Relaxed crystal structures

MgPtMoO6 (P6322), relaxed in r2SCAN:
{"group": "P6_322", "cell": {"a": 4.965, "c": 9.708}, "sites": [["Mg", "2a", 0, 0, 0], ["Pt", "2c", "1/3", "2/3", 0.25], ["Mo", "2d", "1/3", "2/3", 0.75], ["O", "12i", 0.0141, 0.3481, 0.6373]]}

MgPtMoO6 (P42nm), relaxed in r2SCAN:
{"group": "P4_2nm", "cell": {"a": 4.636, "c": 9.136}, "sites": [["Mg", "2a", 0, 0, 0], ["Pt", "2a", 0, 0, 0.3289], ["Mo", "2a", 0, 0, 0.6702], ["O", "4c", 0.3158, 0.3158, 0.0038], ["O", "4c", 0.2996, 0.2996, 0.3168], ["O", "4c", 0.2967, 0.2967, 0.6664]]}

MgPtMoO6 (P-1), relaxed in r2SCAN:
{"group": "P-1", "cell": {"a": 4.606, "b": 5.574, "c": 7.809, "alpha": 77.33, "beta": 91.8, "gamma": 91.89}, "sites": [["Pt", "1a", 0, 0, 0], ["Pt", "1e", 0.5, 0.5, 0], ["Mo", "2i", -0.0264, 0.2324, 0.3362], ["Mg", "2i", 0.4997, 0.7263, 0.3322], ["O", "2i", 0.2222, 0.2348, 0.122], ["O", "2i", 0.812, 0.9761, 0.2281], ["O", "2i", 0.2841, 0.7407, 0.1073], ["O", "2i", 0.735, 0.4728, 0.2227], ["O", "2i", 0.2315, 0.8987, 0.4703], ["O", "2i", 0.2588, 0.3915, 0.4315]]}

MgPtMoO6 (P-1), relaxed in r2SCAN:
{"group": "P-1", "cell": {"a": 4.623, "b": 5.598, "c": 30.08, "alpha": 87.33, "beta": 90.58, "gamma": 90.87}, "sites": [["Pt", "2i", 0.0003, 0.1539, 0.0422], ["Pt", "2i", 0.5021, 0.6535, 0.0425], ["Pt", "2i", 0.0074, 0.4579, 0.1267], ["Pt", "2i", 0.5004, 0.9628, 0.1268], ["Mo", "2i", 0.9749, 0.7736, 0.212], ["Mg", "2i", 0.4966, 0.2733, 0.2106], ["Mo", "2i", 0.01, 0.3781, 0.2947], ["Mg", "2i", 0.486, 0.8962, 0.293], ["Mo", "2i", -0.0168, 0.7286, 0.3764], ["Mg", "2i", 0.4995, 0.214, 0.3772], ["Mo", "2i", 0.0107, 0.3251, 0.459], ["Mg", "2i", 0.4956, 0.8389, 0.4583], ["O", "2i", 0.764, 0.8998, 0.0123], ["O", "2i", 0.7348, 0.4009, 0.0129], ["O", "2i", 0.2351, 0.4083, 0.0717], ["O", "2i", 0.2682, 0.9083, 0.0719], ["O", "2i", 0.7652, 0.2073, 0.0968], ["O", "2i", 0.7365, 0.7071, 0.098], ["O", "2i", 0.227, 0.7193, 0.1577], ["O", "2i", 0.8045, 0.4981, 0.1837], ["O", "2i", 0.276, 0.2212, 0.1551], ["O", "2i", 0.7375, 0.9874, 0.1836], ["O", "2i", 0.222, 0.4792, 0.2455], ["O", "2i", 0.7714, 0.6937, 0.2623], ["O", "2i", 0.2553, 0.9579, 0.2346], ["O", "2i", 0.7394, 0.2018, 0.2685], ["O", "2i", 0.2116, 0.6644, 0.3256], ["O", "2i", 0.7808, 0.441, 0.3455], ["O", "2i", 0.254, 0.1723, 0.3197], ["O", "2i", 0.7363, 0.9305, 0.3507], ["O", "2i", 0.2185, 0.4215, 0.4088], ["O", "2i", 0.7761, 0.6317, 0.4267], ["O", "2i", 0.2532, 0.9103, 0.4013], ["O", "2i", 0.7411, 0.1427, 0.4341], ["O", "2i", 0.2159, 0.6112, 0.49], ["O", "2i", 0.2582, 0.1225, 0.4844]]}

MgPtMoO6 (I41/amd), relaxed in r2SCAN:
{"group": "I4_1/amd", "origin": 2, "cell": {"a": 5.935, "c": 24.478}, "sites": [["Pt", "8c", 0, 0, 0], ["Mg", "8d", 0, 0, 0.5], ["Mo", "8e", 0, 0.25, 0.1243], ["O", "16h", 0, 0.0033, 0.0813], ["O", "16h", 0, 0.0183, 0.5821], ["O", "16h", 0, 0.5163, 0.2517]]}

MgPtMoO6 (P2/c), relaxed in r2SCAN:
{"group": "P2/c", "cell": {"a": 4.568, "b": 5.581, "c": 15.289, "beta": 91.04}, "sites": [["Pt", "2e", 0, 0.8547, 0.25], ["Pt", "2f", 0.5, 0.3678, 0.25], ["Mo", "4g", 0.982, 0.1777, 0.4176], ["Mg", "4g", 0.5032, 0.6747, 0.4171], ["O", "4g", 0.2333, 0.1154, 0.3115], ["O", "4g", 0.8084, 0.8906, 0.3647], ["O", "4g", 0.2606, 0.6142, 0.3084], ["O", "4g", 0.7348, 0.3849, 0.3611], ["O", "4g", 0.231, 0.8889, 0.4854], ["O", "4g", 0.2564, 0.3686, 0.4657]]}

MgPtMoO6 (P-1), relaxed in r2SCAN:
{"group": "P-1", "cell": {"a": 4.657, "b": 5.559, "c": 7.631, "alpha": 93.37, "beta": 90.75, "gamma": 88.21}, "sites": [["Pt", "1a", 0, 0, 0], ["Pt", "1e", 0.5, 0.5, 0], ["Mo", "2i", -0.02, 0.3011, 0.3392], ["Mg", "2i", 0.4974, 0.8265, 0.3343], ["O", "2i", 0.1927, 0.3087, 0.106], ["O", "2i", 0.8155, 0.0335, 0.2372], ["O", "2i", 0.3116, 0.8014, 0.1035], ["O", "2i", 0.7007, 0.5171, 0.2345], ["O", "2i", 0.1791, 0.6329, 0.4476], ["O", "2i", 0.2953, 0.1453, 0.428]]}

MgMoO4 (Cmcm), no spin, relaxed in r2SCAN:
{"group": "Cmcm", "cell": {"a": 5.739, "b": 8.615, "c": 6.35}, "sites": [["Mg", "4a", 0, 0, 0], ["Mo", "4c", 0, 0.3563, 0.25], ["O", "8f", 0, 0.2377, 0.0295], ["O", "8g", 0.2421, 0.9764, 0.25]]}

MgPtMoO6 (P21/m), relaxed in r2SCAN:
{"group": "P2_1/m", "cell": {"a": 6.071, "b": 6.375, "c": 22.647, "beta": 89.97}, "sites": [["Pt", "4f", 0.7502, -0.0033, 0.0668], ["Pt", "2e", 0.2494, 0.25, 0.0755], ["Pt", "2e", 0.2503, 0.75, 0.0742], ["O", "2e", 0.9313, 0.25, 0.0905], ["O", "2e", 0.9352, 0.75, 0.0866], ["O", "2e", 0.5608, 0.25, 0.0558], ["O", "2e", 0.5615, 0.75, 0.052], ["O", "4f", 0.2052, 0.0013, 0.0209], ["O", "4f", 0.2687, -0.0012, 0.1307], ["Mg", "4f", 0.2528, -0.0098, 0.2229], ["Mo", "2e", 0.7506, 0.25, 0.1867], ["O", "4f", 0.7189, -0.0022, 0.1538], ["O", "2e", 0.5024, 0.25, 0.2288], ["O", "2e", 0.0116, 0.25, 0.2233], ["O", "2e", 0.4869, 0.75, 0.2339], ["O", "2e", 0.0092, 0.75, 0.2312], ["Mo", "2e", 0.7506, 0.75, 0.2722], ["O", "4f", 0.753, 0.5316, 0.3177], ["Mg", "4f", 0.7501, 0.0004, 0.4079], ["Mo", "2e", 0.2493, 0.25, 0.3583], ["O", "4f", 0.2476, 0.0296, 0.3135], ["O", "2e", 0.5059, 0.25, 0.3999], ["O", "2e", 0.9941, 0.25, 0.4004], ["O", "2e", 0.5054, 0.75, 0.4151], ["O", "2e", 0.995, 0.75, 0.4154], ["Mo", "2e", 0.2503, 0.75, 0.4572], ["O", "4f", 0.2505, 0.5307, 0.5026]]}

MgPtMoO6 (Pna21), relaxed in r2SCAN:
{"group": "Pna2_1", "cell": {"a": 5.053, "b": 5.736, "c": 13.727}, "sites": [["Mo", "4a", 0.2707, 0.4206, 0.01], ["Mg", "4a", 0.2607, 0.9089, 0.1902], ["Pt", "4a", 0.2372, 0.3976, 0.3394], ["O", "4a", 0.4463, 0.1401, 0.075], ["O", "4a", 0.415, 0.6189, 0.0903], ["O", "4a", 0.0987, 0.6342, 0.2543], ["O", "4a", 0.0544, 0.159, 0.2614], ["O", "4a", 0.3892, 0.1174, 0.4195], ["O", "4a", 0.4221, 0.6354, 0.4298]]}

MgPtMoO6 (P-1), relaxed in r2SCAN+rVV10:
{"group": "P-1", "cell": {"a": 4.607, "b": 5.578, "c": 29.998, "alpha": 87.21, "beta": 90.53, "gamma": 90.81}, "sites": [["Pt", "2i", 0.0001, 0.154, 0.0422], ["Pt", "2i", 0.5018, 0.6537, 0.0425], ["Pt", "2i", 0.0065, 0.4584, 0.1267], ["Pt", "2i", 0.4999, 0.9633, 0.1269], ["Mo", "2i", 0.9754, 0.7744, 0.2121], ["Mg", "2i", 0.4956, 0.274, 0.2105], ["Mo", "2i", 0.0083, 0.378, 0.2946], ["Mg", "2i", 0.4865, 0.8965, 0.2931], ["Mo", "2i", -0.0154, 0.729, 0.3764], ["Mg", "2i", 0.4988, 0.2141, 0.3771], ["Mo", "2i", 0.009, 0.3248, 0.459], ["Mg", "2i", 0.4962, 0.8389, 0.4584], ["O", "2i", 0.7624, 0.9011, 0.0121], ["O", "2i", 0.7362, 0.4022, 0.0128], ["O", "2i", 0.2363, 0.4073, 0.0718], ["O", "2i", 0.2663, 0.9073, 0.0721], ["O", "2i", 0.763, 0.209, 0.0966], ["O", "2i", 0.7377, 0.7089, 0.0978], ["O", "2i", 0.228, 0.7184, 0.1578], ["O", "2i", 0.802, 0.4994, 0.1836], ["O", "2i", 0.2733, 0.2203, 0.1553], ["O", "2i", 0.7376, 0.9894, 0.1835], ["O", "2i", 0.2225, 0.4802, 0.2453], ["O", "2i", 0.7708, 0.6926, 0.2625], ["O", "2i", 0.2557, 0.9594, 0.2348], ["O", "2i", 0.7389, 0.2004, 0.2683], ["O", "2i", 0.213, 0.6641, 0.3256], ["O", "2i", 0.7792, 0.4415, 0.3454], ["O", "2i", 0.2538, 0.1718, 0.3198], ["O", "2i", 0.7361, 0.9313, 0.3506], ["O", "2i", 0.2191, 0.4225, 0.4086], ["O", "2i", 0.7755, 0.6308, 0.4268], ["O", "2i", 0.2535, 0.9119, 0.4015], ["O", "2i", 0.7408, 0.1413, 0.4338], ["O", "2i", 0.2174, 0.6108, 0.4901], ["O", "2i", 0.2582, 0.1219, 0.4844]]}

MgPtMoO6 (P2/c), relaxed in r2SCAN:
{"group": "P2/c", "cell": {"a": 4.609, "b": 33.847, "c": 5.003, "beta": 90.07}, "sites": [["Mg", "2e", 0, 0.0548, 0.25], ["Mg", "2e", 0, 0.2229, 0.25], ["Mg", "2e", 0, 0.7192, 0.25], ["Mg", "2e", 0, 0.8868, 0.25], ["Pt", "2e", 0, 0.3934, 0.25], ["Pt", "2e", 0, 0.5573, 0.25], ["Pt", "2f", 0.5, 0.4753, 0.25], ["Pt", "2f", 0.5, 0.6384, 0.25], ["Mo", "2f", 0.5, 0.1368, 0.25], ["Mo", "2f", 0.5, 0.3053, 0.25], ["Mo", "2f", 0.5, 0.8007, 0.25], ["Mo", "2f", 0.5, 0.9687, 0.25], ["O", "4g", 0.243, 0.1046, 0.0988], ["O", "4g", 0.2416, 0.2725, 0.1024], ["O", "4g", 0.2429, 0.0634, 0.5988], ["O", "4g", 0.2432, 0.2316, 0.5997], ["O", "4g", 0.2461, 0.4345, 0.0732], ["O", "4g", 0.2533, 0.4835, 0.5735], ["O", "4g", 0.2507, 0.402, 0.5704], ["O", "4g", 0.2605, 0.3529, 0.0812], ["O", "4g", 0.2818, 0.1862, 0.0565], ["O", "4g", 0.2818, 0.0182, 0.0567], ["O", "4g", 0.2815, 0.1498, 0.5566], ["O", "4g", 0.2835, 0.3181, 0.5617]]}

PtO2 (Pbcn), no spin, relaxed in r2SCAN:
{"group": "Pbcn", "cell": {"a": 4.471, "b": 5.553, "c": 5.183}, "sites": [["Pt", "4c", 0, 0.1474, 0.25], ["O", "8d", 0.2539, 0.3978, 0.4285]]}
